Relaxed point defects in ZrTa4B10 (P-6m2)

Each is one defect in a periodic cell, named by the atoms that it adds and removes. Nearby atoms may have rearranged, and its site needn't be the most stable one. Unless it was free, the lattice is the bulk crystal's, which may come from another functional.

One interstitial H atom (B30HTa12Zr3), relaxed in r2SCAN with the lattice free:
46
Lattice="-4.6072 -2.66 0 9.2144 0 0 0 0 18.1349" pbc="T T T"
B -3.069 -1.777 1.811
B 0.002 -1.777 1.811
B 3.074 -1.777 1.811
B -1.534 -0.891 1.79
B 1.538 -0.89 1.79
B 4.61 -0.891 1.79
Ta -0.001 -0.006 3.444
Ta 3.077 -0.006 3.444
Ta 6.145 -0.001 3.444
B -1.528 -0.888 5.118
B 1.538 -0.897 5.118
B 4.604 -0.888 5.118
B 1.538 -2.642 5.696
B -0.017 -0.015 5.696
B 3.093 -0.015 5.696
H -3.069 -1.777 6.681
Ta -1.526 -0.887 7.386
Ta 1.538 -0.899 7.386
Ta 4.602 -0.887 7.386
B -4.597 -2.659 9.059
B -1.542 -2.659 9.059
B -3.069 -1.777 9.134
B 0.002 -1.777 9.064
B 3.074 -1.777 9.064
B 6.145 -0.014 9.059
Ta -1.528 -0.888 10.729
Ta 1.538 -0.897 10.729
Ta 4.604 -0.888 10.729
B 0.005 -0.003 12.398
B 3.071 -0.003 12.398
B 6.145 -0.007 12.398
B -1.534 -0.891 12.982
B 1.538 -0.891 12.982
B 4.61 -0.891 12.982
Ta 0.002 -0.004 14.659
Ta 3.074 -0.004 14.659
Ta 6.145 -0.004 14.659
B -3.069 -1.777 16.289
B 0.002 -1.777 16.289
B 3.074 -1.777 16.289
B -1.534 -0.891 16.313
B 1.538 -0.891 16.313
B 4.61 -0.891 16.313
Zr 0.002 -0.005 18.119
Zr 3.074 -0.005 18.119
Zr 6.145 -0.003 18.119
